Relaxed structures from a DFT study of these cases:
- the Ti-C pair (Ti on Ru's site and interstitial C) in Ru (P63/mmc); 96-site supercell
- Ti on Ru's site in Ru (P63/mmc); 96-site supercell
- interstitial C in Ru (P63/mmc); 96-site supercell

They can include metastable forms, forms that only their symmetry keeps from distorting, and reference structures, such as a clean host or a free molecule. Many lattices were held, and may come from another functional. Learned potentials proposed many of the starting structures, and made any amorphous part.

A supercell with Ti in place of Ru (95 Ru and 1 Ti atoms), relaxed in r2SCAN:
96
Lattice="10.8325 0 0 -5.4162 9.3812 0 0 0 12.8055" pbc="T T T"
Ti 0 1.564 1.067
Ru 2.73 1.57 1.067
Ru 5.416 1.56 1.067
Ru 8.102 1.57 1.067
Ru -1.371 3.924 1.067
Ru 1.371 3.924 1.067
Ru 4.058 3.906 1.067
Ru 6.775 3.906 1.067
Ru -2.705 6.256 1.067
Ru 0 6.25 1.067
Ru 2.705 6.256 1.067
Ru 5.416 6.259 1.067
Ru -4.057 8.577 1.067
Ru -1.358 8.601 1.067
Ru 1.358 8.601 1.067
Ru 4.057 8.577 1.067
Ru 1.362 0.777 3.216
Ru 4.062 0.782 3.206
Ru 6.771 0.782 3.206
Ru 9.471 0.777 3.216
Ru 0 3.136 3.216
Ru 2.703 3.124 3.199
Ru 5.416 3.126 3.202
Ru 8.129 3.124 3.199
Ru -1.354 5.472 3.206
Ru 1.354 5.472 3.206
Ru 4.062 5.473 3.202
Ru 6.771 5.473 3.202
Ru -2.709 7.818 3.206
Ru 0 7.818 3.202
Ru 2.709 7.818 3.206
Ru 5.416 7.823 3.199
Ru 0 1.564 5.323
Ru 2.712 1.569 5.343
Ru 5.416 1.565 5.339
Ru 8.12 1.569 5.343
Ru -1.361 3.91 5.343
Ru 1.361 3.91 5.343
Ru 4.061 3.908 5.334
Ru 6.771 3.908 5.334
Ru -2.709 6.254 5.339
Ru 0 6.255 5.336
Ru 2.709 6.254 5.339
Ru 5.416 6.255 5.334
Ru -4.065 8.593 5.343
Ru -1.353 8.599 5.336
Ru 1.353 8.599 5.336
Ru 4.065 8.593 5.343
Ru 1.353 0.782 7.47
Ru 4.065 0.78 7.47
Ru 6.767 0.78 7.47
Ru 9.479 0.782 7.47
Ru 0 3.126 7.47
Ru 2.707 3.126 7.47
Ru 5.416 3.128 7.47
Ru 8.126 3.126 7.47
Ru -1.355 5.476 7.47
Ru 1.355 5.476 7.47
Ru 4.063 5.472 7.47
Ru 6.77 5.472 7.47
Ru -2.705 7.816 7.47
Ru 0 7.818 7.47
Ru 2.705 7.816 7.47
Ru 5.416 7.819 7.47
Ru 0 1.564 9.617
Ru 2.712 1.569 9.597
Ru 5.416 1.565 9.601
Ru 8.12 1.569 9.597
Ru -1.361 3.91 9.597
Ru 1.361 3.91 9.597
Ru 4.061 3.908 9.606
Ru 6.771 3.908 9.606
Ru -2.709 6.254 9.601
Ru 0 6.255 9.603
Ru 2.709 6.254 9.601
Ru 5.416 6.255 9.606
Ru -4.065 8.593 9.597
Ru -1.353 8.599 9.603
Ru 1.353 8.599 9.603
Ru 4.065 8.593 9.597
Ru 1.362 0.777 11.724
Ru 4.062 0.782 11.734
Ru 6.771 0.782 11.734
Ru 9.471 0.777 11.724
Ru 0 3.136 11.724
Ru 2.703 3.124 11.741
Ru 5.416 3.126 11.738
Ru 8.129 3.124 11.741
Ru -1.354 5.472 11.734
Ru 1.354 5.472 11.734
Ru 4.062 5.473 11.738
Ru 6.771 5.473 11.738
Ru -2.709 7.818 11.734
Ru 0 7.818 11.738
Ru 2.709 7.818 11.734
Ru 5.416 7.823 11.741

A supercell with Ti in place of Ru and interstitial C (1 C, 95 Ru and 1 Ti atoms), relaxed in r2SCAN:
97
Lattice="10.8325 0 0 -5.4162 9.3812 0 0 0 12.8055" pbc="T T T"
Ru 2.747 1.586 1.084
Ru 5.416 1.557 1.066
Ru 8.086 1.586 1.084
Ru -1.377 3.932 1.067
Ru 1.377 3.932 1.067
Ru 4.058 3.908 1.067
Ru 6.774 3.908 1.067
Ru 5.416 6.223 1.091
Ru -2.705 6.259 1.066
Ru 0 6.252 1.071
Ru 2.705 6.259 1.066
Ru -3.976 8.556 1.105
Ru -1.365 8.596 1.07
Ru 1.365 8.596 1.07
Ru 3.976 8.556 1.105
Ti 0 1.675 1.151
Ru 1.372 0.785 3.226
Ru 4.065 0.785 3.213
Ru 6.767 0.785 3.213
Ru 9.461 0.785 3.226
Ru 2.705 3.128 3.2
Ru 5.416 3.127 3.197
Ru 8.127 3.128 3.2
Ru 0 3.153 3.234
Ru -1.356 5.475 3.21
Ru 1.356 5.475 3.21
Ru 4.059 5.47 3.207
Ru 6.773 5.47 3.207
Ru -2.698 7.813 3.23
Ru 0 7.822 3.204
Ru 2.698 7.813 3.23
Ru 5.416 7.822 3.221
Ru 0 1.567 5.324
Ru 2.713 1.573 5.343
Ru 5.416 1.568 5.339
Ru 8.12 1.573 5.343
Ru 4.064 3.909 5.333
Ru 6.768 3.909 5.333
Ru -2.707 6.255 5.341
Ru 0 6.258 5.337
Ru 2.707 6.255 5.341
Ru 5.416 6.253 5.334
Ru -4.064 8.594 5.349
Ru -1.351 8.6 5.34
Ru 1.351 8.6 5.34
Ru 4.064 8.594 5.349
Ru -1.362 3.913 5.351
Ru 1.362 3.913 5.351
Ru 1.355 0.784 7.47
Ru 4.068 0.781 7.469
Ru 6.764 0.781 7.469
Ru 9.478 0.784 7.47
Ru 0 3.131 7.471
Ru 2.708 3.132 7.464
Ru 5.416 3.128 7.471
Ru 8.124 3.132 7.464
Ru -1.353 5.478 7.472
Ru 1.353 5.478 7.472
Ru 4.06 5.469 7.464
Ru 6.772 5.469 7.464
Ru -2.701 7.815 7.471
Ru 0 7.818 7.471
Ru 2.701 7.815 7.471
Ru 5.416 7.818 7.468
Ru 0 1.573 9.592
Ru 2.722 1.576 9.572
Ru 5.416 1.561 9.601
Ru 8.11 1.576 9.572
Ru -1.361 3.91 9.595
Ru 1.361 3.91 9.595
Ru 4.059 3.91 9.603
Ru 6.773 3.91 9.603
Ru -2.707 6.25 9.596
Ru 2.707 6.25 9.596
Ru 5.416 6.236 9.569
Ru 0 6.256 9.608
Ru -4.058 8.59 9.581
Ru -1.348 8.597 9.599
Ru 1.348 8.597 9.599
Ru 4.058 8.59 9.581
Ru 1.446 0.827 11.697
Ru 4.053 0.784 11.734
Ru 6.78 0.784 11.734
Ru 9.386 0.827 11.697
Ru 2.704 3.116 11.739
Ru 5.416 3.126 11.734
Ru 8.129 3.116 11.739
Ru 0 3.154 11.72
Ru -1.356 5.47 11.734
Ru 1.356 5.47 11.734
Ru 4.067 5.474 11.739
Ru 6.766 5.474 11.739
Ru 5.416 7.709 11.699
Ru -2.676 7.8 11.716
Ru 0 7.82 11.74
Ru 2.676 7.8 11.716
C 5.416 9.356 12.772

A supercell with Ti in place of Ru and interstitial C (1 C, 95 Ru and 1 Ti atoms), relaxed in r2SCAN:
97
Lattice="10.8325 0 0 -5.4162 9.3812 0 0 0 12.8055" pbc="T T T"
Ti 0 1.533 1.045
Ru -1.447 3.861 1.032
Ru 1.447 3.861 1.032
Ru -2.738 6.275 1.048
Ru 2.738 6.275 1.048
Ru 0 6.358 1.023
Ru 2.738 1.575 1.066
Ru 5.416 1.56 1.064
Ru 8.095 1.575 1.066
Ru 4.056 3.903 1.066
Ru 6.777 3.903 1.066
Ru 5.416 6.256 1.067
Ru -4.056 8.58 1.069
Ru -1.352 8.597 1.066
Ru 1.352 8.597 1.066
Ru 4.056 8.58 1.069
C 0 4.695 2.124
Ru 1.358 0.78 3.22
Ru 4.06 0.781 3.206
Ru 6.773 0.781 3.206
Ru 9.474 0.78 3.22
Ru 0 3.037 3.232
Ru 2.733 3.107 3.218
Ru 5.416 3.129 3.202
Ru 8.1 3.107 3.218
Ru -1.439 5.523 3.247
Ru 1.439 5.523 3.247
Ru 4.055 5.478 3.202
Ru 6.778 5.478 3.202
Ru -2.709 7.81 3.206
Ru 2.709 7.81 3.206
Ru 5.416 7.823 3.202
Ru 0 7.852 3.222
Ru 0 1.551 5.349
Ru 2.714 1.567 5.347
Ru 5.416 1.565 5.334
Ru 8.119 1.567 5.347
Ru 4.067 3.908 5.34
Ru 6.766 3.908 5.34
Ru 5.416 6.253 5.336
Ru -4.062 8.595 5.346
Ru -1.355 8.603 5.342
Ru 1.355 8.603 5.342
Ru 4.062 8.595 5.346
Ru -1.367 3.903 5.36
Ru 1.367 3.903 5.36
Ru -2.723 6.26 5.368
Ru 0 6.265 5.355
Ru 2.723 6.26 5.368
Ru 1.354 0.78 7.475
Ru 4.067 0.78 7.469
Ru 6.766 0.78 7.469
Ru 9.478 0.78 7.475
Ru 0 3.122 7.469
Ru 2.711 3.123 7.47
Ru 5.416 3.126 7.469
Ru 8.122 3.123 7.47
Ru -1.357 5.478 7.472
Ru 1.357 5.478 7.472
Ru 4.066 5.473 7.474
Ru 6.767 5.473 7.474
Ru -2.707 7.817 7.473
Ru 0 7.822 7.47
Ru 2.707 7.817 7.473
Ru 5.416 7.819 7.469
Ru 0 1.561 9.616
Ru 2.714 1.566 9.59
Ru 5.416 1.564 9.602
Ru 8.118 1.566 9.59
Ru -1.364 3.907 9.594
Ru 1.364 3.907 9.594
Ru 4.064 3.907 9.602
Ru 6.768 3.907 9.602
Ru -2.712 6.255 9.602
Ru 0 6.257 9.601
Ru 2.712 6.255 9.602
Ru 5.416 6.256 9.606
Ru -4.067 8.592 9.598
Ru -1.355 8.6 9.6
Ru 1.355 8.6 9.6
Ru 4.067 8.592 9.598
Ru 1.362 0.775 11.721
Ru 4.06 0.78 11.731
Ru 6.773 0.78 11.731
Ru 9.47 0.775 11.721
Ru 0 3.129 11.7
Ru 2.714 3.115 11.714
Ru 5.416 3.127 11.734
Ru 8.118 3.115 11.714
Ru -1.362 5.474 11.717
Ru 1.362 5.474 11.717
Ru 4.065 5.473 11.733
Ru 6.767 5.473 11.733
Ru -2.712 7.821 11.728
Ru 0 7.831 11.709
Ru 2.712 7.821 11.728
Ru 5.416 7.823 11.745

A supercell with Ti in place of Ru and interstitial C (1 C, 95 Ru and 1 Ti atoms), relaxed in r2SCAN:
97
Lattice="10.8325 0 0 -5.4162 9.3812 0 0 0 12.8055" pbc="T T T"
Ti 0.014 1.572 1.106
Ru 2.729 1.568 1.068
Ru 5.405 1.567 1.095
Ru 8.106 1.585 1.087
Ru -1.368 3.926 1.071
Ru 1.369 3.924 1.068
Ru 4.059 3.907 1.069
Ru 6.774 3.912 1.074
Ru -0.002 6.247 1.073
Ru 2.706 6.242 1.095
Ru -2.705 6.256 1.062
Ru 5.421 6.255 1.074
Ru -4.054 8.579 1.071
Ru -1.361 8.601 1.073
Ru 1.351 8.598 1.086
Ru 4.072 8.572 1.087
Ru 1.362 0.774 3.221
Ru 4.059 0.783 3.208
Ru 6.768 0.784 3.208
Ru 9.471 0.778 3.221
Ru -0.002 3.138 3.221
Ru 2.702 3.124 3.197
Ru 5.414 3.128 3.205
Ru 8.131 3.129 3.2
Ru -1.355 5.473 3.205
Ru 1.353 5.469 3.208
Ru 4.062 5.469 3.205
Ru 6.773 5.474 3.202
Ru -2.709 7.817 3.205
Ru -0.002 7.816 3.202
Ru 2.709 7.815 3.208
Ru 5.421 7.822 3.2
Ru 0.002 1.565 5.321
Ru 2.712 1.571 5.344
Ru 5.412 1.567 5.338
Ru 8.121 1.573 5.344
Ru -1.358 3.913 5.342
Ru 1.362 3.909 5.344
Ru 4.061 3.908 5.334
Ru 6.767 3.912 5.33
Ru 2.709 6.248 5.338
Ru 5.418 6.25 5.33
Ru -2.708 6.254 5.34
Ru -0.001 6.253 5.332
Ru -4.061 8.594 5.342
Ru -1.355 8.599 5.332
Ru 1.35 8.597 5.335
Ru 4.069 8.592 5.344
Ru 9.487 0.787 7.45
Ru 8.126 3.142 7.433
Ru -0.013 7.81 7.441
Ru 5.43 7.811 7.433
Ru 1.357 0.782 7.465
Ru 4.061 0.782 7.465
Ru 6.759 0.784 7.45
Ru 0.002 3.129 7.465
Ru 2.707 3.126 7.473
Ru 5.412 3.131 7.465
Ru -1.351 5.475 7.469
Ru 1.353 5.471 7.465
Ru 4.064 5.467 7.465
Ru 6.768 5.471 7.467
Ru -2.705 7.819 7.469
Ru 2.704 7.806 7.45
Ru 0.027 1.579 9.598
Ru 2.712 1.565 9.598
Ru 5.386 1.582 9.582
Ru 8.122 1.67 9.556
Ru -1.368 3.904 9.598
Ru 1.357 3.911 9.598
Ru 4.064 3.91 9.605
Ru 6.777 3.908 9.603
Ru 2.709 6.219 9.582
Ru -2.71 6.253 9.597
Ru 0 6.263 9.604
Ru 5.419 6.26 9.603
Ru 1.263 8.547 9.563
Ru 4.154 8.544 9.556
Ru -4.073 8.59 9.598
Ru -1.346 8.595 9.604
C 8.138 0.008 10.649
Ru 1.357 0.778 11.721
Ru 4.067 0.787 11.736
Ru -0.002 3.132 11.721
Ru 2.704 3.125 11.743
Ru 5.416 3.12 11.739
Ru -1.351 5.472 11.734
Ru 1.361 5.474 11.736
Ru 4.056 5.475 11.739
Ru 6.769 5.471 11.739
Ru -2.707 7.82 11.734
Ru 6.693 0.831 11.774
Ru 9.548 0.822 11.798
Ru 8.129 3.159 11.76
Ru 2.712 7.726 11.774
Ru -0.027 7.802 11.759
Ru 5.447 7.806 11.76
